Relaxed point defects in BTe3W (P-3m1)

Each is one defect in a periodic cell, named by the atoms that it adds and removes. Nearby atoms may have rearranged, and its site needn't be the most stable one. Unless it was free, the lattice is the bulk crystal's, which may come from another functional.

B in place of one W atom (B19Te54W17, charge -1), relaxed in r2SCAN+rVV10:
90
Lattice="10.6628 0 0 5.3314 9.2342 0 0 0 21.726" pbc="T T T"
B 3.542 0.002 0.835
B 7.1 0.001 0.836
B 10.653 0.001 0.839
B 5.314 3.077 0.829
B 8.876 3.08 0.839
B 12.427 3.078 0.833
B 7.096 6.156 0.843
B 10.652 6.155 0.835
B 14.202 6.15 0.828
Te 3.539 2.055 1.864
Te 7.091 2.058 1.856
Te 10.654 2.055 1.868
Te 5.314 5.127 1.862
Te 8.877 5.131 1.868
Te 12.428 5.127 1.864
Te 7.098 8.212 1.868
Te 10.653 8.209 1.855
Te 14.208 8.198 1.855
Te 8.749 0.945 5.326
Te 5.269 0.99 5.44
Te 7.079 4.152 5.518
Te 5.359 7.119 5.519
Te 8.917 7.214 5.471
Te 12.372 7.16 5.46
Te 3.424 4.036 5.727
Te 1.682 0.979 5.769
Te 10.568 4.061 5.755
B 10.396 1.91 6.486
W 6.989 2.071 7.218
W 14.195 8.104 7.219
W 5.33 5.12 7.349
W 3.706 1.87 7.433
W 8.746 5.305 7.371
W 12.344 5.341 7.436
W 7.173 8.002 7.371
W 10.681 8.24 7.35
Te 9.353 1.299 8.5
Te 3.487 4.072 9.093
Te 7.098 4.075 9.119
Te 5.296 7.175 9.119
Te 1.914 0.906 9.191
Te 5.5 1.013 9.213
Te 10.623 4.297 9.199
Te 12.504 7.349 9.193
Te 8.953 7.235 9.261
Te 3.572 2.057 12.612
Te 7.139 2.059 12.626
Te 10.676 2.057 12.613
Te 5.341 5.132 12.616
Te 8.892 5.136 12.624
Te 12.456 5.141 12.613
Te 7.117 8.208 12.624
Te 10.68 8.216 12.631
Te 14.239 8.227 12.627
W 1.797 1.037 14.405
W 5.354 1.043 14.411
W 8.914 1.042 14.424
W 3.571 4.113 14.41
W 7.122 4.115 14.416
W 10.682 4.116 14.405
W 5.348 7.187 14.415
W 8.902 7.192 14.415
W 12.466 7.193 14.412
Te 3.568 2.056 16.195
Te 7.124 2.06 16.203
Te 10.687 2.064 16.199
Te 5.34 5.132 16.201
Te 8.901 5.134 16.197
Te 12.453 5.136 16.195
Te 7.121 8.216 16.197
Te 10.679 8.216 16.195
Te 14.234 8.214 16.203
Te 1.754 1.015 19.86
Te 5.309 1.014 19.86
Te 8.865 1.017 19.862
Te 3.529 4.091 19.851
Te 7.086 4.095 19.864
Te 10.639 4.094 19.86
Te 5.31 7.171 19.864
Te 8.861 7.171 19.865
Te 12.417 7.172 19.859
B 5.305 3.068 20.882
B 8.865 3.069 20.89
B 12.418 3.068 20.886
B 7.085 6.146 20.895
B 10.641 6.145 20.887
B 14.193 6.141 20.881
B 8.863 9.225 20.888
B 12.42 9.225 20.887
B 15.973 9.225 20.891

B in place of one W atom (B19Te54W17, charge -3), relaxed in r2SCAN+rVV10:
90
Lattice="10.6628 0 0 5.3314 9.2342 0 0 0 21.726" pbc="T T T"
B 1.826 3.055 0.911
B 5.378 3.056 0.901
B 8.938 3.057 0.909
B 3.598 6.135 0.918
B 7.157 6.131 0.917
B 10.71 6.134 0.915
B 5.387 9.212 0.924
B 8.93 9.214 0.923
B 12.487 9.215 0.92
Te 7.157 2.04 1.94
Te 10.715 2.035 1.948
Te 5.376 5.104 1.942
Te 12.484 5.104 1.949
Te 10.71 8.187 1.946
Te 14.267 8.19 1.949
Te 3.604 2.037 1.951
Te 8.939 5.105 1.951
Te 7.162 8.181 1.964
Te 5.334 1.007 5.389
Te 12.402 7.182 5.443
Te 1.821 0.951 5.491
Te 8.847 1.01 5.475
Te 7.056 4.149 5.471
Te 5.341 7.15 5.452
Te 3.46 4.056 5.636
Te 8.933 7.111 5.559
Te 10.724 3.874 5.753
W 6.982 2.056 7.238
B 9.292 2.718 7.154
W 14.208 8.113 7.23
W 3.673 1.878 7.3
W 5.319 5.149 7.293
W 8.873 5.055 7.341
W 7.083 8.136 7.255
W 10.73 8.288 7.291
W 12.34 5.294 7.37
Te 9.106 1.146 8.786
Te 1.798 0.999 9.03
Te 3.49 4.047 9.002
Te 8.893 7.195 9.03
Te 7.043 4.104 9.111
Te 5.333 7.189 9.068
Te 12.471 7.309 9.143
Te 5.404 1.023 9.167
Te 10.681 4.23 9.237
Te 3.543 2.07 12.521
Te 7.113 2.071 12.535
Te 5.324 5.151 12.542
Te 8.871 5.154 12.525
Te 12.439 5.153 12.526
Te 7.1 8.228 12.518
Te 14.216 8.24 12.539
Te 10.658 2.073 12.554
Te 10.654 8.229 12.55
W 1.789 1.035 14.336
W 8.877 1.048 14.35
W 5.326 1.074 14.334
W 3.543 4.12 14.341
W 7.114 4.122 14.34
W 10.66 4.154 14.331
W 5.333 7.22 14.34
W 8.86 7.201 14.336
W 12.456 7.195 14.335
Te 3.545 2.069 16.132
Te 7.1 2.072 16.133
Te 10.663 2.083 16.113
Te 5.323 5.153 16.114
Te 8.876 5.153 16.129
Te 12.433 5.15 16.13
Te 7.1 8.227 16.137
Te 10.656 8.231 16.102
Te 14.211 8.229 16.132
Te 1.812 0.991 19.932
Te 5.364 0.989 19.933
Te 8.922 0.99 19.936
Te 3.587 4.073 19.926
Te 7.146 4.07 19.92
Te 10.699 4.071 19.927
Te 5.366 7.147 19.94
Te 8.919 7.149 19.938
Te 12.473 7.15 19.935
B 1.813 3.045 20.964
B 5.367 3.045 20.956
B 8.922 3.046 20.962
B 3.585 6.122 20.971
B 7.144 6.117 20.97
B 10.698 6.121 20.969
B 5.371 9.2 20.976
B 8.918 9.202 20.975
B 12.475 9.202 20.972

B in place of one W atom (B19Te54W17, charge -2, atomic moments summing to 0.8 μB), loosely relaxed in r2SCAN+rVV10:
90
Lattice="10.6628 0 0 5.3314 9.2342 0 0 0 21.726" pbc="T T T"
B 1.823 3.054 0.902
B 5.374 3.055 0.888
B 8.934 3.056 0.898
B 3.594 6.134 0.905
B 7.153 6.131 0.904
B 10.707 6.135 0.905
B 5.382 9.212 0.912
B 8.927 9.214 0.912
B 12.484 9.215 0.906
Te 3.603 2.036 1.939
Te 7.153 2.039 1.926
Te 10.71 2.033 1.936
Te 5.372 5.102 1.926
Te 8.935 5.105 1.937
Te 12.481 5.104 1.937
Te 7.157 8.179 1.946
Te 10.708 8.188 1.934
Te 14.262 8.189 1.934
Te 5.349 0.995 5.413
Te 5.332 7.144 5.447
Te 1.824 0.949 5.486
Te 8.85 1.012 5.469
Te 7.046 4.15 5.472
Te 12.405 7.167 5.464
Te 3.464 4.045 5.642
Te 8.923 7.108 5.562
Te 10.698 3.878 5.757
B 9.312 2.717 7.149
W 7.01 2.078 7.246
W 14.23 8.125 7.235
W 3.648 1.859 7.303
W 5.321 5.148 7.302
W 8.846 5.058 7.35
W 7.07 8.141 7.258
W 10.723 8.266 7.301
W 12.351 5.274 7.386
Te 9.124 1.167 8.79
Te 1.79 0.998 9.02
Te 3.499 4.036 9.021
Te 8.877 7.198 9.04
Te 7.036 4.103 9.124
Te 5.328 7.189 9.083
Te 12.483 7.305 9.142
Te 5.409 1.019 9.157
Te 10.663 4.257 9.255
Te 3.55 2.071 12.538
Te 7.118 2.071 12.549
Te 8.875 5.154 12.543
Te 12.445 5.154 12.542
Te 7.105 8.232 12.537
Te 10.664 2.073 12.557
Te 5.326 5.151 12.556
Te 10.658 8.228 12.557
Te 14.222 8.244 12.551
W 1.789 1.046 14.344
W 5.334 1.064 14.343
W 3.552 4.123 14.349
W 7.115 4.125 14.349
W 10.667 4.146 14.339
W 5.337 7.218 14.348
W 8.874 7.206 14.345
W 12.454 7.205 14.343
W 8.889 1.055 14.356
Te 3.553 2.07 16.138
Te 7.105 2.072 16.139
Te 10.67 2.084 16.128
Te 5.328 5.153 16.129
Te 8.883 5.152 16.134
Te 12.439 5.154 16.134
Te 7.106 8.231 16.14
Te 10.662 8.231 16.121
Te 14.217 8.231 16.137
Te 1.809 0.991 19.925
Te 5.361 0.989 19.921
Te 8.92 0.99 19.925
Te 3.583 4.072 19.916
Te 7.142 4.07 19.91
Te 10.695 4.071 19.92
Te 5.362 7.147 19.93
Te 8.916 7.15 19.928
Te 12.469 7.15 19.923
B 5.363 3.045 20.942
B 1.81 3.045 20.955
B 8.918 3.046 20.951
B 3.582 6.122 20.958
B 7.141 6.117 20.957
B 10.694 6.122 20.957
B 5.366 9.2 20.963
B 8.916 9.202 20.964
B 12.472 9.202 20.958

B in place of one Te atom (B19Te53W18, charge +1), loosely relaxed in r2SCAN+rVV10:
90
Lattice="10.6628 0 0 5.3314 9.2342 0 0 0 21.726" pbc="T T T"
B 0.01 0.006 0.833
B 3.562 0.005 0.829
B 7.12 0.007 0.822
B 1.79 3.085 0.842
B 5.344 3.083 0.837
B 8.897 3.083 0.835
B 3.566 6.164 0.837
B 7.119 6.161 0.836
B 10.671 6.16 0.828
Te 10.674 8.215 1.844
Te 3.567 2.055 1.857
Te 7.121 2.055 1.854
Te 10.673 2.057 1.858
Te 5.342 5.136 1.858
Te 8.897 5.135 1.855
Te 12.449 5.139 1.856
Te 7.119 8.215 1.854
Te 14.226 8.217 1.853
Te 1.777 1.028 5.529
Te 5.33 1.028 5.529
Te 8.884 1.029 5.531
Te 3.554 4.107 5.531
Te 7.107 4.105 5.529
Te 10.661 4.107 5.528
Te 5.331 7.185 5.528
Te 8.884 7.184 5.529
Te 12.439 7.185 5.529
W 3.549 2.051 7.32
W 7.101 2.052 7.321
W 10.66 2.052 7.318
W 5.33 5.131 7.319
W 8.879 5.129 7.32
W 12.434 5.128 7.319
W 7.103 8.206 7.32
W 10.657 8.207 7.319
W 14.214 8.205 7.321
Te 1.775 1.029 9.109
Te 5.33 1.026 9.111
Te 8.886 1.03 9.108
Te 3.557 4.109 9.107
Te 7.107 4.108 9.112
Te 10.66 4.107 9.108
Te 5.332 7.184 9.112
Te 8.885 7.185 9.112
Te 12.436 7.186 9.107
Te 3.557 2.066 12.62
Te 7.063 2.066 12.642
Te 10.652 2.063 12.607
Te 12.447 5.152 12.608
Te 14.189 8.188 12.64
Te 5.32 5.141 12.71
Te 8.899 5.144 12.699
Te 7.109 8.241 12.698
Te 10.652 8.219 12.716
W 8.839 1.016 14.408
W 1.824 1.139 14.443
W 10.771 4.11 14.432
W 5.305 1.066 14.479
W 3.474 4.077 14.45
W 7.117 4.089 14.473
W 5.305 7.228 14.47
W 8.859 7.188 14.492
W 12.445 7.16 14.479
B 10.562 2.008 15.063
Te 5.305 5.137 16.217
Te 8.938 5.062 16.237
Te 7.058 8.307 16.24
Te 3.498 2.087 16.295
Te 7.156 2.053 16.26
Te 12.427 5.081 16.303
Te 10.66 8.222 16.261
Te 14.23 8.273 16.263
Te 1.764 1.025 19.863
Te 5.321 1.02 19.861
Te 8.887 1.024 19.85
Te 3.548 4.097 19.872
Te 7.102 4.097 19.865
Te 10.658 4.087 19.863
Te 5.325 7.174 19.863
Te 8.874 7.172 19.86
Te 12.434 7.171 19.861
B 5.326 3.07 20.886
B 8.879 3.07 20.883
B 12.433 3.07 20.892
B 7.101 6.148 20.884
B 10.655 6.145 20.876
B 14.211 6.149 20.886
B 8.875 9.227 20.876
B 12.438 9.23 20.869
B 15.986 9.227 20.881

Te in place of one W atom (B18Te55W17, charge +2), relaxed in r2SCAN+rVV10:
90
Lattice="10.6628 0 0 5.3314 9.2342 0 0 0 21.726" pbc="T T T"
B 0.015 0.008 0.83
B 3.565 0.004 0.829
B 7.124 0.005 0.831
B 1.786 3.087 0.838
B 5.347 3.086 0.832
B 8.903 3.088 0.83
B 3.568 6.161 0.837
B 7.122 6.158 0.83
B 10.675 6.158 0.83
Te 3.565 2.056 1.841
Te 7.122 2.058 1.842
Te 7.119 8.21 1.844
Te 10.672 8.21 1.841
Te 14.232 8.214 1.848
Te 10.673 2.058 1.852
Te 5.343 5.132 1.854
Te 8.898 5.137 1.851
Te 12.448 5.138 1.857
Te 5.372 1 5.324
Te 2.067 0.947 5.368
Te 8.645 0.954 5.405
Te 12.42 7.23 5.432
Te 5.328 7.153 5.534
Te 8.924 7.219 5.506
Te 3.476 4.076 5.575
Te 7.146 4.101 5.553
Te 10.642 4.236 5.554
Te 10.715 1.41 7.273
W 3.816 1.93 7.304
W 6.861 1.995 7.303
W 5.321 5.061 7.306
W 8.87 5.255 7.341
W 12.411 5.307 7.312
W 14.138 8.133 7.3
W 7.141 8.219 7.299
W 10.718 8.306 7.31
Te 3.481 4.074 9.047
Te 7.124 4.095 9.087
Te 10.634 4.268 9.138
Te 5.33 7.158 9.076
Te 8.911 7.255 9.123
Te 2.043 0.976 9.213
Te 8.658 0.967 9.174
Te 12.424 7.228 9.188
Te 5.371 1.004 9.288
Te 3.554 2.053 12.639
Te 7.113 2.052 12.642
Te 10.66 2.055 12.634
Te 5.33 5.129 12.637
Te 8.882 5.134 12.632
Te 12.441 5.13 12.633
Te 7.107 8.209 12.636
Te 14.218 8.209 12.636
Te 10.662 8.204 12.653
W 1.784 1.03 14.422
W 5.337 1.036 14.425
W 8.89 1.027 14.426
W 3.556 4.106 14.426
W 7.116 4.109 14.426
W 10.666 4.116 14.42
W 5.335 7.19 14.424
W 8.884 7.183 14.427
W 12.452 7.182 14.427
Te 3.553 2.049 16.213
Te 7.11 2.05 16.213
Te 10.663 2.054 16.204
Te 5.33 5.129 16.209
Te 8.885 5.128 16.212
Te 12.437 5.125 16.213
Te 7.106 8.209 16.212
Te 10.664 8.206 16.208
Te 14.217 8.206 16.215
Te 1.765 1.017 19.863
Te 5.319 1.012 19.86
Te 8.874 1.014 19.862
Te 3.543 4.093 19.863
Te 7.095 4.091 19.86
Te 10.652 4.091 19.863
Te 5.318 7.169 19.861
Te 8.873 7.169 19.859
Te 12.429 7.169 19.861
B 5.317 3.061 20.878
B 8.869 3.067 20.877
B 12.429 3.069 20.882
B 7.092 6.142 20.876
B 10.649 6.143 20.876
B 14.202 6.143 20.883
B 8.871 9.221 20.875
B 12.426 9.22 20.877
B 15.981 9.221 20.877

Te in place of one W atom (B18Te55W17, charge -2), loosely relaxed in r2SCAN+rVV10:
90
Lattice="10.6628 0 0 5.3314 9.2342 0 0 0 21.726" pbc="T T T"
B 5.33 3.086 0.84
B 7.096 6.144 0.835
B 3.542 0.001 0.852
B 7.098 0.004 0.872
B 10.651 0.001 0.854
B 8.875 3.08 0.86
B 12.428 3.083 0.852
B 10.65 6.158 0.866
B 14.205 6.161 0.856
Te 3.555 2.066 1.863
Te 7.098 2.06 1.895
Te 10.656 2.053 1.886
Te 5.32 5.134 1.881
Te 8.87 5.133 1.889
Te 12.432 5.13 1.891
Te 7.098 8.19 1.861
Te 10.645 8.214 1.893
Te 14.212 8.212 1.898
Te 2.115 0.804 5.063
Te 12.413 7.2 5.332
Te 5.373 0.995 5.491
Te 7.039 4.149 5.488
Te 10.636 4.183 5.53
Te 8.769 0.99 5.564
Te 8.934 7.141 5.593
Te 5.319 7.287 5.615
Te 3.431 4.045 5.654
Te 11.327 1.701 7.302
W 3.517 1.788 7.306
W 6.983 2.146 7.309
W 5.31 5.148 7.309
W 8.803 5.065 7.309
W 12.336 5.398 7.31
W 13.971 8.088 7.308
W 10.812 8.184 7.308
W 7.227 8.391 7.307
Te 3.43 4.044 8.963
Te 8.933 7.142 9.024
Te 5.321 7.289 9.002
Te 5.371 0.996 9.126
Te 8.773 0.996 9.053
Te 7.04 4.148 9.129
Te 10.635 4.181 9.09
Te 12.411 7.203 9.285
Te 2.107 0.81 9.542
Te 3.579 2.072 12.611
Te 7.119 2.053 12.59
Te 10.669 2.052 12.594
Te 5.331 5.137 12.596
Te 8.894 5.13 12.587
Te 12.447 5.129 12.592
Te 7.116 8.184 12.614
Te 10.664 8.211 12.6
Te 14.226 8.211 12.591
W 1.797 1.029 14.386
W 5.35 1.035 14.398
W 8.897 1.03 14.391
W 3.564 4.121 14.405
W 7.122 4.112 14.391
W 10.671 4.113 14.39
W 5.335 7.185 14.405
W 8.9 7.175 14.402
W 12.452 7.186 14.39
Te 3.563 2.054 16.181
Te 7.122 2.056 16.18
Te 10.675 2.051 16.172
Te 5.343 5.131 16.187
Te 8.894 5.123 16.185
Te 12.439 5.135 16.184
Te 7.118 8.21 16.181
Te 10.674 8.209 16.181
Te 14.217 8.212 16.183
Te 1.753 1.018 19.875
Te 5.311 1.015 19.879
Te 8.86 1.016 19.882
Te 3.53 4.098 19.873
Te 7.091 4.089 19.86
Te 10.638 4.097 19.88
Te 5.306 7.173 19.871
Te 8.865 7.171 19.877
Te 12.414 7.176 19.887
B 5.314 3.073 20.895
B 8.863 3.069 20.912
B 12.418 3.071 20.905
B 7.084 6.138 20.89
B 10.639 6.147 20.918
B 14.194 6.149 20.909
B 8.862 9.225 20.905
B 12.418 9.227 20.922
B 15.971 9.224 20.907

Te in place of one W atom (B18Te55W17, charge +1, atomic moments summing to 0.8 μB), loosely relaxed in r2SCAN+rVV10:
90
Lattice="10.6628 0 0 5.3314 9.2342 0 0 0 21.726" pbc="T T T"
B 0.008 0.004 0.831
B 3.559 -0.001 0.832
B 7.117 0.001 0.834
B 1.78 3.082 0.839
B 5.341 3.083 0.833
B 8.896 3.085 0.837
B 3.562 6.157 0.835
B 7.115 6.153 0.831
B 10.669 6.154 0.835
Te 3.564 2.055 1.847
Te 7.115 8.207 1.85
Te 10.67 8.208 1.849
Te 7.118 2.056 1.851
Te 10.67 2.054 1.86
Te 5.339 5.132 1.859
Te 8.892 5.136 1.861
Te 12.448 5.134 1.862
Te 14.228 8.211 1.853
Te 2.051 0.952 5.374
Te 5.358 0.998 5.361
Te 12.424 7.215 5.438
Te 8.666 0.96 5.452
Te 10.637 4.22 5.538
Te 5.326 7.167 5.524
Te 8.911 7.222 5.545
Te 3.483 4.077 5.583
Te 7.115 4.104 5.555
Te 10.748 1.467 7.3
W 3.772 1.932 7.32
W 6.874 1.997 7.317
W 5.311 5.099 7.315
W 8.888 5.211 7.324
W 12.405 5.309 7.325
W 14.133 8.106 7.314
W 7.116 8.241 7.317
W 10.736 8.296 7.32
Te 3.489 4.08 9.056
Te 7.109 4.104 9.08
Te 10.642 4.227 9.118
Te 5.326 7.167 9.105
Te 8.908 7.228 9.096
Te 8.674 0.968 9.164
Te 12.431 7.223 9.199
Te 2.038 0.961 9.252
Te 5.359 0.999 9.275
Te 3.559 2.056 12.64
Te 7.113 2.054 12.635
Te 10.662 2.055 12.619
Te 5.331 5.129 12.622
Te 8.883 5.133 12.618
Te 12.444 5.131 12.619
Te 7.107 8.205 12.628
Te 10.664 8.206 12.642
Te 14.223 8.209 12.628
W 1.781 1.03 14.408
W 5.34 1.033 14.414
W 8.893 1.03 14.41
W 3.558 4.113 14.411
W 7.115 4.111 14.408
W 10.667 4.115 14.402
W 5.337 7.187 14.41
W 8.887 7.182 14.412
W 12.45 7.182 14.41
Te 3.556 2.053 16.198
Te 7.114 2.056 16.198
Te 10.665 2.057 16.192
Te 5.334 5.132 16.197
Te 8.888 5.131 16.197
Te 12.44 5.13 16.197
Te 7.109 8.21 16.198
Te 10.667 8.207 16.195
Te 14.22 8.209 16.197
Te 1.768 1.017 19.861
Te 5.323 1.015 19.861
Te 8.877 1.017 19.862
Te 3.545 4.094 19.862
Te 7.101 4.093 19.86
Te 10.655 4.093 19.863
Te 5.322 7.172 19.858
Te 8.877 7.17 19.861
Te 12.431 7.171 19.862
B 5.324 3.067 20.882
B 8.877 3.07 20.886
B 12.434 3.069 20.886
B 7.099 6.145 20.881
B 10.655 6.145 20.884
B 14.21 6.147 20.884
B 8.877 9.224 20.881
B 12.433 9.224 20.883
B 15.987 9.225 20.881

Te in place of one W atom (B18Te55W17, charge -1, atomic moments summing to 0.8 μB), relaxed in r2SCAN+rVV10:
90
Lattice="10.6628 0 0 5.3314 9.2342 0 0 0 21.726" pbc="T T T"
B 3.54 0 0.84
B 10.648 0.003 0.842
B 5.327 3.083 0.833
B 8.873 3.08 0.849
B 12.424 3.083 0.841
B 7.094 6.145 0.829
B 14.204 6.159 0.844
B 7.096 0.002 0.856
B 10.648 6.157 0.852
Te 7.094 8.194 1.849
Te 3.549 2.063 1.85
Te 7.096 2.058 1.878
Te 10.652 2.054 1.873
Te 5.318 5.131 1.869
Te 8.869 5.133 1.875
Te 12.43 5.132 1.875
Te 10.644 8.212 1.874
Te 14.21 8.21 1.877
Te 2.104 0.816 5.102
Te 12.417 7.213 5.362
Te 5.351 0.99 5.476
Te 8.765 0.985 5.546
Te 7.071 4.119 5.508
Te 10.643 4.218 5.515
Te 3.448 4.061 5.623
Te 5.317 7.25 5.594
Te 8.92 7.167 5.587
Te 11.287 1.713 7.305
W 3.529 1.837 7.31
W 6.967 2.082 7.312
W 5.317 5.124 7.312
W 8.846 5.104 7.315
W 12.379 5.369 7.315
W 14.024 8.091 7.309
W 10.788 8.2 7.311
W 7.18 8.367 7.311
Te 3.45 4.056 9.002
Te 8.918 7.17 9.039
Te 5.316 7.252 9.029
Te 5.349 0.992 9.147
Te 8.77 0.992 9.07
Te 7.068 4.119 9.119
Te 10.648 4.218 9.116
Te 12.417 7.221 9.26
Te 2.1 0.819 9.512
Te 3.578 2.066 12.626
Te 7.121 2.052 12.607
Te 10.671 2.053 12.607
Te 5.335 5.134 12.608
Te 8.893 5.131 12.604
Te 12.45 5.13 12.609
Te 7.115 8.19 12.627
Te 10.667 8.209 12.615
Te 14.229 8.21 12.61
W 1.794 1.03 14.399
W 5.353 1.031 14.408
W 8.901 1.031 14.402
W 3.567 4.12 14.412
W 7.121 4.112 14.402
W 10.674 4.112 14.399
W 5.338 7.181 14.413
W 8.901 7.178 14.41
W 12.453 7.186 14.403
Te 3.565 2.053 16.19
Te 7.123 2.055 16.19
Te 10.676 2.053 16.185
Te 5.342 5.129 16.198
Te 8.895 5.125 16.192
Te 12.442 5.134 16.193
Te 7.117 8.209 16.191
Te 10.674 8.208 16.192
Te 14.221 8.212 16.193
Te 1.751 1.018 19.867
Te 5.308 1.014 19.87
Te 8.858 1.016 19.872
Te 3.528 4.096 19.866
Te 7.087 4.089 19.857
Te 10.636 4.096 19.871
Te 5.304 7.173 19.864
Te 8.862 7.171 19.868
Te 12.413 7.174 19.876
B 5.31 3.071 20.886
B 8.86 3.069 20.9
B 12.415 3.071 20.894
B 7.082 6.14 20.883
B 10.637 6.147 20.903
B 14.193 6.148 20.896
B 8.86 9.225 20.893
B 12.415 9.226 20.907
B 15.969 9.225 20.894

Te in place of one B atom (B17Te55W18, charge +1), loosely relaxed in r2SCAN+rVV10:
90
Lattice="10.6628 0 0 5.3314 9.2342 0 0 0 21.726" pbc="T T T"
Te 5.521 9.081 0.541
B 8.857 3.059 0.734
B 7.148 0.028 0.752
B 12.428 3.081 0.796
B 10.655 6.168 0.803
B 14.202 6.161 0.794
B 5.294 3.112 0.859
B 7.093 6.225 0.914
B 8.882 9.208 0.945
Te 7.108 2.06 1.816
Te 8.883 5.086 1.798
Te 12.434 5.129 1.807
Te 10.742 8.234 1.819
Te 3.521 2.064 1.887
Te 10.622 2.217 1.917
Te 5.302 5.174 1.885
Te 14.042 8.139 1.955
Te 7.603 7.95 2.404
Te 1.812 0.973 5.579
Te 5.362 0.97 5.572
Te 8.915 0.976 5.579
Te 10.694 4.049 5.583
Te 3.584 4.051 5.578
Te 7.144 4.055 5.575
Te 5.367 7.131 5.573
Te 8.957 7.108 5.638
Te 12.473 7.133 5.585
W 3.587 1.993 7.362
W 7.128 2.001 7.361
W 10.695 1.997 7.364
W 5.362 5.079 7.359
W 8.919 5.05 7.386
W 12.466 5.074 7.366
W 7.139 8.151 7.365
W 10.71 8.166 7.387
W 14.253 8.151 7.364
Te 1.813 0.972 9.148
Te 8.914 0.975 9.142
Te 3.588 4.052 9.143
Te 5.369 7.131 9.15
Te 5.364 0.987 9.161
Te 7.13 4.048 9.155
Te 10.705 4.043 9.161
Te 8.923 7.126 9.158
Te 12.485 7.13 9.158
Te 3.539 2.028 12.614
Te 7.1 2.034 12.617
Te 10.65 2.031 12.627
Te 5.321 5.117 12.612
Te 8.884 5.113 12.62
Te 12.428 5.112 12.624
Te 7.1 8.187 12.626
Te 10.651 8.179 12.617
Te 14.206 8.192 12.626
W 1.772 1.013 14.406
W 5.32 1.005 14.39
W 8.876 1.016 14.41
W 3.55 4.091 14.396
W 7.102 4.1 14.393
W 10.657 4.091 14.41
W 5.326 7.167 14.406
W 8.884 7.165 14.408
W 12.431 7.169 14.407
Te 3.556 2.04 16.178
Te 10.656 2.037 16.189
Te 7.075 2.05 16.163
Te 5.322 5.109 16.181
Te 8.873 5.112 16.193
Te 12.437 5.113 16.189
Te 7.103 8.19 16.19
Te 10.653 8.196 16.192
Te 14.206 8.191 16.186
Te 8.675 1.147 19.514
Te 5.285 7.1 19.618
Te 1.812 1.081 19.668
Te 10.625 4.128 19.797
Te 12.393 7.193 19.799
Te 5.238 1.037 19.917
Te 3.511 4.117 19.856
Te 7.042 4.173 19.899
Te 8.838 7.208 19.875
B 10.502 0.08 20.133
B 7.092 0.015 20.797
B 8.856 3.075 20.787
B 12.376 3.085 20.84
B 14.171 6.197 20.838
B 5.281 3.106 20.914
B 10.632 6.166 20.857
B 7.066 6.254 20.947
B 8.81 9.208 20.978

Te in place of one B atom (B17Te55W18, charge -1), loosely relaxed in r2SCAN+rVV10:
90
Lattice="10.6628 0 0 5.3314 9.2342 0 0 0 21.726" pbc="T T T"
Te 5.481 9.012 0.354
B 12.417 3.048 0.731
B 8.886 3.05 0.733
B 10.665 6.18 0.827
B 7.188 0 0.877
B 5.324 3.127 0.886
B 7.106 6.24 0.925
B 14.204 6.231 0.913
B 8.83 9.214 0.883
Te 3.517 2.064 1.839
Te 7.136 2.069 1.842
Te 10.655 2.077 1.786
Te 8.902 5.076 1.79
Te 12.431 5.078 1.785
Te 10.687 8.267 1.807
Te 5.324 5.187 1.911
Te 13.858 8.03 2.309
Te 7.513 8.004 2.355
Te 1.781 0.981 5.592
Te 5.33 0.976 5.595
Te 8.877 0.983 5.595
Te 3.545 4.066 5.594
Te 7.115 4.067 5.59
Te 10.663 4.053 5.602
Te 5.326 7.138 5.596
Te 8.925 7.12 5.635
Te 12.403 7.123 5.621
W 3.548 2.008 7.38
W 7.102 2.015 7.38
W 10.66 1.996 7.383
W 5.33 5.083 7.378
W 8.885 5.072 7.402
W 12.429 5.081 7.4
W 7.115 8.158 7.378
W 10.664 8.168 7.42
W 14.194 8.156 7.377
Te 1.78 0.978 9.16
Te 5.331 1.004 9.173
Te 8.88 0.979 9.157
Te 10.663 4.044 9.177
Te 3.559 4.064 9.165
Te 7.101 4.064 9.172
Te 5.327 7.145 9.152
Te 8.881 7.138 9.183
Te 12.444 7.139 9.188
Te 3.557 2.067 12.597
Te 7.118 2.069 12.597
Te 10.669 2.068 12.622
Te 8.897 5.148 12.609
Te 12.438 5.147 12.607
Te 5.339 5.157 12.601
Te 7.117 8.228 12.619
Te 10.667 8.214 12.606
Te 14.222 8.227 12.62
W 5.343 1.044 14.373
W 1.797 1.052 14.4
W 8.884 1.053 14.399
W 3.565 4.13 14.378
W 7.118 4.128 14.38
W 10.671 4.13 14.402
W 5.343 7.205 14.398
W 8.896 7.2 14.4
W 12.444 7.199 14.397
Te 3.587 2.084 16.162
Te 7.091 2.082 16.164
Te 10.668 2.075 16.181
Te 5.339 5.139 16.166
Te 8.883 5.145 16.19
Te 12.455 5.145 16.188
Te 7.119 8.228 16.182
Te 10.669 8.233 16.187
Te 14.217 8.226 16.177
Te 1.93 1.163 19.481
Te 8.717 1.151 19.507
Te 5.311 7.133 19.568
Te 10.647 4.155 19.799
Te 3.563 4.191 19.912
Te 7.07 4.196 19.912
Te 8.858 7.232 19.875
Te 12.433 7.226 19.88
B 10.653 0.16 19.98
Te 5.323 1.057 19.971
B 8.878 3.082 20.784
B 12.421 3.085 20.78
B 3.457 0.027 20.92
B 7.168 0.025 20.915
B 5.318 3.131 20.941
B 10.646 6.187 20.88
B 7.085 6.29 20.95
B 14.215 6.268 20.939
